Relaxed point defects in MgNb2O4 (Pbcn)

Each is one defect in a periodic cell, named by the atoms that it adds and removes. Nearby atoms may have rearranged, and its site needn't be the most stable one. Unless it was free, the lattice is the bulk crystal's, which may come from another functional.

One Nb vacancy (Mg16Nb31O64, net moment 1 μB), relaxed in r2SCAN:
111
Lattice="0 11.6067 0 0 -5.8034 10.0828 10.673 11.6067 -10.0828" pbc="T T T"
Mg 10.618 12.494 -8.886
Mg 10.671 18.296 -8.824
O 9.341 10.942 -7.972
O 9.272 13.739 -8.022
O 9.368 16.747 -7.953
O 9.288 19.536 -8.006
Nb 7.978 12.328 -7.157
Nb 8.024 15.231 -7.153
Nb 8.026 9.426 -7.144
Nb 7.98 18.136 -7.148
Mg 10.672 16.496 -6.303
O 9.306 9.484 -5.499
O 6.734 12.377 -5.483
O 9.292 15.276 -5.491
O 6.726 18.169 -5.474
O 6.685 9.388 -5.426
O 9.39 12.277 -5.448
O 6.651 15.157 -5.432
O 9.374 18.064 -5.433
Nb 8.036 7.988 -4.633
Nb 8.012 10.883 -4.632
Nb 8.044 13.78 -4.631
Nb 7.99 16.68 -4.628
Mg 5.362 9.623 -3.808
Mg 5.368 15.371 -3.755
Mg 10.667 18.307 -3.782
O 9.295 7.932 -2.965
O 6.742 10.841 -2.971
O 9.31 13.729 -2.975
O 6.735 16.632 -2.964
O 6.658 8.049 -2.917
O 9.376 10.942 -2.913
O 6.653 13.842 -2.916
O 9.376 16.746 -2.915
O 4.029 3.555 -2.107
Nb 7.985 6.525 -2.113
O 3.966 6.581 -2.088
O 4.035 9.385 -2.104
Nb 8.037 9.43 -2.112
Nb 8.003 12.329 -2.114
O 3.966 12.386 -2.076
Nb 8.036 15.224 -2.109
Mg 5.348 7.829 -1.274
Mg 10.667 16.489 -1.283
Mg 5.351 13.619 -1.249
O 6.714 6.576 -0.456
O 6.729 12.373 -0.45
Nb 2.652 3.645 -0.415
Nb 2.708 6.527 -0.411
O 9.353 6.456 -0.405
Nb 2.649 9.412 -0.42
O 6.638 9.371 -0.397
O 9.291 9.476 -0.445
Nb 2.677 12.333 -0.446
O 9.377 12.263 -0.391
O 6.634 15.152 -0.389
O 9.284 15.279 -0.44
O 1.317 10.919 0.343
O 1.381 2.148 0.402
O 3.987 2.232 0.402
O 1.315 5.149 0.395
Nb 7.963 5.072 0.411
Nb 8.013 7.983 0.405
O 4.034 8.051 0.41
O 3.92 10.843 0.44
Nb 7.986 10.882 0.41
Nb 8.027 13.78 0.416
O 3.956 5.015 0.48
O 1.394 7.93 0.452
Mg 5.335 3.735 1.331
Mg 5.333 9.599 1.272
Nb 2.66 10.942 2.048
Nb 2.577 2.122 2.061
O 6.711 5.023 2.083
Nb 2.683 5.055 2.129
Nb 2.645 8.007 2.125
O 6.629 8.051 2.13
O 6.718 10.837 2.075
O 6.645 13.834 2.138
O 1.226 0.652 2.693
O 3.826 0.759 2.857
O 3.961 3.468 2.944
O 1.306 6.458 2.917
O 4.001 9.425 2.931
O 1.397 3.611 3.017
O 3.947 6.586 2.966
O 1.427 9.57 2.999
Mg 0.043 -0.793 3.792
Mg 5.344 7.819 3.79
Mg 5.158 1.764 3.91
Nb 2.685 6.538 4.614
Nb 2.662 3.626 4.723
Nb 2.638 9.458 4.722
O 1.331 5.148 5.442
O 4.003 8.021 5.438
O 3.966 -0.903 5.536
O 1.348 -0.739 5.455
O 1.455 2.243 5.516
O 4.076 2.405 5.511
O 3.937 5.078 5.481
O 1.402 7.941 5.486
Mg 0.106 0.928 6.209
Nb 2.712 -0.722 7.116
Nb 2.681 2.199 7.128
Nb 2.701 5.097 7.159
Nb 2.65 7.98 7.159
O 1.342 0.673 7.927
O 1.299 6.466 7.948
O 1.409 -2.109 8.005
O 1.41 3.665 8
Mg 0.001 -0.871 8.798
